Relaxed structures from a DFT study of B on Si's site in SiC (P63mc)

They can include metastable forms and reference structures, such as a clean host or a free molecule. Learned potentials proposed many of the starting structures, and made any amorphous part.

A periodic cell (BC80Si79, net moment 1 μB), relaxed in HSE06:
160
Lattice="-6.1558 10.6622 0 7.6948 -2.6655 -10.0772 -12.3116 -5.3311 0" pbc="T T T"
Si -1.528 -2.67 -10.07
Si 7.682 -2.668 -10.073
Si 0.006 -0.007 -10.076
Si 1.573 -2.674 -10.039
Si 4.583 -2.673 -10.04
C -6.167 -5.341 -8.19
C -3.082 -5.334 -8.187
C -7.692 -2.663 -8.192
C -4.61 -2.671 -8.19
C -1.508 -2.673 -8.182
C -9.235 0.001 -8.191
C -6.156 -0.004 -8.192
C -3.074 -0.006 -8.189
C 0.011 -0.014 -8.187
C 3.079 0.01 -8.192
C -1.532 2.649 -8.191
C -10.806 2.66 -8.184
C -7.706 2.664 -8.189
C -4.623 2.651 -8.192
C 1.54 2.669 -8.19
C -3.077 5.171 -8.244
C -6.157 5.331 -8.188
C -0.001 5.334 -8.19
C 1.663 -2.715 -8.131
C 4.493 -2.713 -8.131
Si -4.625 -6.224 -7.558
Si -6.156 -3.557 -7.558
Si -3.064 -3.557 -7.557
Si -7.696 -0.888 -7.559
Si -4.616 -0.892 -7.559
Si -1.531 -0.895 -7.556
Si 1.557 -0.893 -7.55
Si 4.6 -0.891 -7.551
Si -9.251 1.777 -7.557
Si -6.166 1.771 -7.558
Si -3.078 1.772 -7.558
Si 0.011 1.768 -7.556
Si 3.08 1.783 -7.559
Si -7.699 4.443 -7.557
Si -4.638 4.435 -7.553
Si -1.517 4.434 -7.552
Si 1.539 4.447 -7.557
Si 0.052 -3.557 -7.543
Si -0.054 7.107 -7.544
B -3.078 7.45 -7.44
C -3.079 7.155 -5.804
C -7.695 -6.208 -5.662
C -6.154 -3.551 -5.664
C -3.076 -3.554 -5.662
C -9.233 -3.549 -5.663
C -10.772 -0.886 -5.661
C -7.694 -0.886 -5.663
C -4.616 -0.887 -5.664
C -1.538 -0.887 -5.662
C 1.537 -0.876 -5.66
C -12.313 1.777 -5.656
C -9.236 1.778 -5.662
C -6.156 1.778 -5.664
C -3.078 1.779 -5.664
C 0 1.781 -5.662
C -10.775 4.443 -5.663
C -7.695 4.442 -5.662
C -4.621 4.448 -5.669
C -1.535 4.448 -5.668
C -6.155 7.108 -5.655
Si -3.078 5.369 -5.104
Si -4.611 7.999 -5.063
Si -1.547 7.999 -5.064
Si -9.234 -5.325 -5.035
Si -6.156 -5.327 -5.041
Si -10.772 -2.663 -5.038
Si -7.693 -2.663 -5.039
Si -4.615 -2.664 -5.04
Si -1.538 -2.665 -5.039
Si -12.31 0.002 -5.036
Si -9.232 0.002 -5.036
Si -6.155 0.001 -5.039
Si -3.078 0.002 -5.04
Si -0.003 0.005 -5.035
Si -10.775 2.666 -5.039
Si -7.696 2.664 -5.037
Si -4.616 2.67 -5.042
Si -1.541 2.669 -5.039
Si -9.234 5.33 -5.041
Si -6.158 5.333 -5.037
C -6.153 0.001 -3.15
C -3.08 0.001 -3.151
C -13.858 2.666 -3.167
C -4.617 2.669 -3.154
C -12.313 5.331 -3.152
C -9.233 5.329 -3.151
C -6.157 5.332 -3.15
C -3.078 5.352 -3.192
C -4.612 7.998 -3.166
C -9.236 -5.327 -3.147
C -10.773 -2.665 -3.148
C -7.693 -2.664 -3.148
C -4.616 -2.666 -3.149
C -12.31 0 -3.149
C -9.229 0.001 -3.144
C -0.005 0.004 -3.145
C -10.773 2.664 -3.15
C -7.694 2.661 -3.146
C -1.541 2.666 -3.149
C -7.695 7.998 -3.15
Si -10.777 -4.441 -2.516
Si -7.695 -4.441 -2.518
Si -12.313 -1.777 -2.518
Si -9.233 -1.777 -2.516
Si -6.155 -1.774 -2.517
Si -3.077 -1.773 -2.518
Si -13.852 0.892 -2.532
Si -10.77 0.887 -2.516
Si -7.686 0.884 -2.506
Si -4.616 0.891 -2.518
Si -1.549 0.887 -2.508
Si -15.39 3.555 -2.525
Si -12.315 3.552 -2.528
Si -9.233 3.551 -2.519
Si -6.156 3.556 -2.52
Si -3.079 3.568 -2.538
Si -10.773 6.216 -2.526
Si -7.695 6.22 -2.52
Si -4.615 6.224 -2.532
Si -6.154 8.886 -2.525
C -10.781 -4.445 -0.62
C -12.314 -1.781 -0.623
C -9.233 -1.78 -0.621
C -6.154 -1.776 -0.621
C -13.849 0.888 -0.633
C -10.766 0.883 -0.621
C -7.675 0.876 -0.603
C -4.617 0.895 -0.626
C -1.56 0.88 -0.605
C -12.313 3.549 -0.63
C -9.23 3.547 -0.623
C -15.39 3.554 -0.628
C -6.156 3.556 -0.625
C -3.079 3.562 -0.637
C -13.852 6.219 -0.623
C -10.772 6.207 -0.632
C -7.696 6.22 -0.625
C -4.615 6.221 -0.633
C -9.236 8.888 -0.622
C -6.157 8.884 -0.628
Si -10.775 -2.668 0.001
Si -7.693 -2.666 0.001
Si -12.31 -0.003 -0.003
Si -13.852 2.663 -0.005
Si -10.771 2.661 -0.002
Si -4.616 2.672 -0.006
Si -1.546 2.663 -0.003
Si -15.395 5.33 -0.001
Si -12.314 5.326 -0.004
Si -9.231 5.325 -0.003
Si -6.155 5.333 -0.004
Si -3.077 5.334 -0.006
Si -10.772 7.997 -0.02
Si -7.697 7.997 -0.002
Si -4.618 7.997 -0.005

A periodic cell (BC80Si79, charge -1), relaxed in HSE06:
160
Lattice="-6.1558 10.6622 0 7.6948 -2.6655 -10.0772 -12.3116 -5.3311 0" pbc="T T T"
Si -3.079 -5.332 -10.076
Si 0.004 -5.329 -10.073
Si -1.531 -2.666 -10.071
Si 7.685 -2.668 -10.075
Si 0.004 -0.004 -10.072
Si 6.149 -0.007 -10.075
Si -4.614 2.672 -10.074
Si -1.541 2.671 -10.072
Si 1.561 -2.677 -10.03
Si 4.595 -2.678 -10.031
Si -3.077 5.356 -10.03
C -6.17 -5.346 -8.187
C -3.081 -5.334 -8.187
C -7.694 -2.665 -8.19
C -4.615 -2.67 -8.188
C -1.52 -2.669 -8.185
C -9.235 0 -8.19
C -6.153 0.005 -8.19
C -3.076 0.001 -8.188
C 0.011 -0.009 -8.185
C 3.078 0.001 -8.191
C -10.793 2.661 -8.187
C -7.701 2.666 -8.188
C -4.611 2.684 -8.186
C -1.542 2.68 -8.185
C 1.54 2.666 -8.189
C -6.157 5.331 -8.188
C 0 5.331 -8.19
C 1.639 -2.722 -8.146
C 4.515 -2.724 -8.146
C -3.077 5.447 -8.146
Si -4.626 -6.225 -7.56
Si -6.159 -3.565 -7.559
Si -3.067 -3.555 -7.558
Si 0.051 -3.553 -7.56
Si -7.694 -0.886 -7.559
Si -4.615 -0.889 -7.559
Si -1.531 -0.891 -7.559
Si 1.562 -0.93 -7.561
Si 4.591 -0.933 -7.561
Si -9.246 1.778 -7.559
Si -6.152 1.788 -7.559
Si -3.077 1.785 -7.559
Si 0 1.777 -7.559
Si 3.078 1.771 -7.56
Si -7.691 4.445 -7.558
Si 1.533 4.445 -7.559
Si -4.59 4.487 -7.561
Si -1.564 4.484 -7.561
B -3.078 7.109 -7.561
Si -0.052 7.109 -7.561
C -3.078 7.108 -5.782
C -7.697 -6.219 -5.663
C -9.233 -3.553 -5.663
C -6.156 -3.555 -5.663
C -3.077 -3.554 -5.662
C -10.772 -0.888 -5.662
C -7.694 -0.888 -5.663
C -4.616 -0.888 -5.663
C -1.538 -0.889 -5.663
C 1.54 -0.887 -5.664
C -12.313 1.775 -5.664
C -9.236 1.777 -5.662
C -6.156 1.779 -5.663
C -3.078 1.778 -5.663
C 0 1.777 -5.663
C -10.775 4.442 -5.663
C -7.696 4.442 -5.661
C -4.618 4.445 -5.664
C -1.538 4.444 -5.663
C -6.155 7.106 -5.664
Si -3.078 5.365 -5.081
Si -4.588 7.981 -5.081
Si -1.568 7.98 -5.08
Si -6.162 -5.335 -5.041
Si -7.695 -2.666 -5.039
Si -4.616 -2.666 -5.039
Si -1.532 -2.668 -5.042
Si -9.234 0.001 -5.038
Si -6.155 0.002 -5.038
Si -3.076 0.001 -5.039
Si 0.004 -0.003 -5.042
Si 3.077 -0.004 -5.043
Si -10.781 2.663 -5.043
Si -7.696 2.665 -5.038
Si -4.616 2.673 -5.042
Si -1.539 2.671 -5.042
Si 1.539 2.665 -5.041
Si -9.236 5.33 -5.038
Si -6.152 5.333 -5.043
Si -0.004 5.333 -5.043
C -9.235 -5.33 -3.15
C -4.617 -2.664 -3.15
C -3.08 -0.001 -3.151
C -13.856 2.663 -3.168
C -10.774 2.665 -3.15
C -4.617 2.666 -3.151
C -6.157 5.331 -3.151
C -3.077 5.338 -3.169
C -7.695 7.997 -3.151
C -4.611 7.994 -3.169
C -10.773 -2.666 -3.149
C -7.694 -2.664 -3.149
C -12.311 -0.001 -3.15
C -9.231 0.001 -3.146
C -6.154 0 -3.15
C -0.003 0 -3.15
C -7.695 2.663 -3.146
C -1.54 2.664 -3.149
C -12.311 5.333 -3.149
C -9.236 5.332 -3.147
Si -10.775 -4.444 -2.519
Si -7.696 -4.443 -2.518
Si -12.314 -1.778 -2.519
Si -9.233 -1.778 -2.517
Si -6.153 -1.775 -2.511
Si -3.078 -1.776 -2.512
Si -13.854 0.891 -2.529
Si -10.773 0.888 -2.518
Si -7.688 0.886 -2.507
Si -4.616 0.888 -2.512
Si -1.545 0.885 -2.51
Si -15.39 3.55 -2.529
Si -12.318 3.552 -2.528
Si -9.235 3.554 -2.516
Si -6.155 3.555 -2.519
Si -3.078 3.562 -2.529
Si -10.774 6.226 -2.508
Si -7.694 6.22 -2.519
Si -4.613 6.222 -2.53
Si -6.15 8.881 -2.529
C -10.777 -4.444 -0.623
C -12.315 -1.78 -0.623
C -9.234 -1.778 -0.623
C -6.155 -1.776 -0.621
C -13.849 0.89 -0.628
C -10.769 0.887 -0.622
C -7.682 0.882 -0.609
C -4.617 0.888 -0.623
C -1.553 0.881 -0.612
C -15.39 3.554 -0.629
C -12.312 3.557 -0.628
C -9.232 3.555 -0.621
C -6.155 3.554 -0.624
C -3.079 3.557 -0.63
C -13.852 6.22 -0.624
C -10.773 6.234 -0.61
C -7.695 6.22 -0.624
C -4.616 6.22 -0.629
C -9.235 8.886 -0.623
C -6.155 8.883 -0.63
Si -12.311 -0.001 -0.001
Si -13.85 2.668 -0.004
Si -10.772 2.667 0
Si -4.616 2.662 0.001
Si -15.392 5.331 -0.002
Si -6.156 5.331 -0.002
Si -3.078 5.331 -0.004
Si -7.698 7.999 0.001
Si -4.618 7.997 -0.004

A periodic cell (BC80Si79, charge -1), relaxed in HSE06:
160
Lattice="-6.1558 10.6622 0 7.6948 -2.6655 -10.0772 -12.3116 -5.3311 0" pbc="T T T"
Si 0.005 -5.328 -10.075
Si -1.53 -2.665 -10.073
Si 7.686 -2.667 -10.076
Si 0.004 -0.004 -10.073
Si -4.614 2.673 -10.075
Si -1.541 2.672 -10.073
Si 1.562 -2.677 -10.031
Si 4.595 -2.678 -10.032
Si -3.077 5.357 -10.032
C -6.169 -5.346 -8.188
C -3.08 -5.333 -8.188
C -7.693 -2.664 -8.191
C -4.614 -2.669 -8.189
C -1.52 -2.668 -8.186
C -9.234 0 -8.191
C -6.153 0.006 -8.191
C -3.075 0.002 -8.189
C 0.011 -0.009 -8.186
C 3.079 0.001 -8.192
C -10.793 2.662 -8.188
C -7.7 2.666 -8.19
C -4.611 2.684 -8.187
C -1.542 2.681 -8.186
C 1.541 2.667 -8.19
C -6.156 5.332 -8.19
C 0.001 5.332 -8.192
C 1.64 -2.722 -8.147
C 4.516 -2.723 -8.148
C -3.077 5.447 -8.147
Si -4.625 -6.224 -7.561
Si -6.159 -3.564 -7.56
Si -3.066 -3.555 -7.559
Si 0.052 -3.552 -7.561
Si -7.694 -0.886 -7.561
Si -4.615 -0.888 -7.56
Si -1.53 -0.891 -7.56
Si 1.563 -0.93 -7.562
Si 4.592 -0.933 -7.562
Si -9.246 1.778 -7.56
Si -6.151 1.789 -7.56
Si -3.077 1.786 -7.56
Si 0 1.778 -7.56
Si 3.078 1.772 -7.561
Si -7.691 4.446 -7.559
Si 1.533 4.446 -7.56
Si -4.59 4.487 -7.562
Si -1.564 4.485 -7.562
B -3.077 7.109 -7.562
Si -0.052 7.109 -7.562
C -3.077 7.109 -5.783
C -7.697 -6.219 -5.664
C -9.233 -3.553 -5.664
C -6.155 -3.554 -5.664
C -3.076 -3.554 -5.664
C -10.772 -0.887 -5.663
C -7.693 -0.887 -5.664
C -4.616 -0.888 -5.665
C -1.538 -0.888 -5.664
C 1.541 -0.887 -5.665
C -12.313 1.775 -5.665
C -9.235 1.778 -5.663
C -6.155 1.779 -5.664
C -3.078 1.779 -5.664
C 0 1.778 -5.664
C -10.774 4.442 -5.664
C -7.696 4.443 -5.662
C -4.618 4.445 -5.665
C -1.537 4.444 -5.665
C -6.154 7.107 -5.665
Si -3.077 5.365 -5.082
Si -4.588 7.981 -5.082
Si -1.568 7.981 -5.082
Si -6.161 -5.335 -5.042
Si -7.694 -2.665 -5.04
Si -4.616 -2.666 -5.04
Si -1.532 -2.667 -5.043
Si -9.233 0.001 -5.039
Si -6.154 0.002 -5.039
Si -3.076 0.002 -5.04
Si 0.005 -0.002 -5.044
Si 3.078 -0.003 -5.044
Si -10.78 2.663 -5.044
Si -7.695 2.666 -5.039
Si -4.615 2.674 -5.044
Si -1.539 2.672 -5.044
Si 1.539 2.666 -5.042
Si -9.235 5.331 -5.039
Si -6.152 5.334 -5.044
Si -0.004 5.334 -5.044
C -9.234 -5.329 -3.151
C -10.773 -2.665 -3.15
C -7.693 -2.664 -3.15
C -4.616 -2.664 -3.151
C -12.31 0 -3.151
C -6.153 0.001 -3.151
C -3.079 0 -3.152
C -0.002 0.001 -3.151
C -13.856 2.663 -3.169
C -10.773 2.666 -3.151
C -4.617 2.666 -3.152
C -1.539 2.664 -3.151
C -6.156 5.332 -3.152
C -3.077 5.339 -3.17
C -7.695 7.997 -3.153
C -4.611 7.994 -3.17
C -9.23 0.001 -3.147
C -7.695 2.664 -3.147
C -12.311 5.334 -3.15
C -9.236 5.333 -3.148
Si -10.774 -4.444 -2.52
Si -7.695 -4.442 -2.519
Si -12.313 -1.777 -2.52
Si -9.233 -1.777 -2.518
Si -6.153 -1.775 -2.512
Si -3.078 -1.775 -2.513
Si -13.854 0.892 -2.53
Si -10.772 0.888 -2.519
Si -7.688 0.886 -2.508
Si -4.615 0.889 -2.513
Si -1.545 0.886 -2.512
Si -15.39 3.551 -2.53
Si -12.318 3.553 -2.529
Si -9.234 3.555 -2.517
Si -6.154 3.556 -2.52
Si -3.078 3.562 -2.53
Si -10.773 6.226 -2.509
Si -7.694 6.221 -2.52
Si -4.613 6.223 -2.531
Si -6.15 8.882 -2.53
C -10.777 -4.443 -0.624
C -12.314 -1.779 -0.624
C -9.234 -1.777 -0.624
C -6.154 -1.775 -0.623
C -13.849 0.89 -0.629
C -10.769 0.888 -0.623
C -7.682 0.883 -0.611
C -4.616 0.888 -0.624
C -1.552 0.882 -0.613
C -15.389 3.555 -0.63
C -12.311 3.557 -0.629
C -9.232 3.556 -0.622
C -6.155 3.555 -0.626
C -3.078 3.557 -0.631
C -13.852 6.221 -0.625
C -10.772 6.234 -0.611
C -7.694 6.221 -0.626
C -4.616 6.221 -0.631
C -9.235 8.886 -0.624
C -6.154 8.884 -0.631
Si -10.773 -2.666 0
Si -12.311 -0.001 -0.003
Si -13.849 2.668 -0.005
Si -10.772 2.667 -0.002
Si -4.616 2.662 -0.001
Si -1.545 2.66 0.001
Si -15.391 5.332 -0.003
Si -6.155 5.332 -0.003
Si -3.077 5.332 -0.005
Si -7.698 8 -0.001
Si -4.617 7.997 -0.005
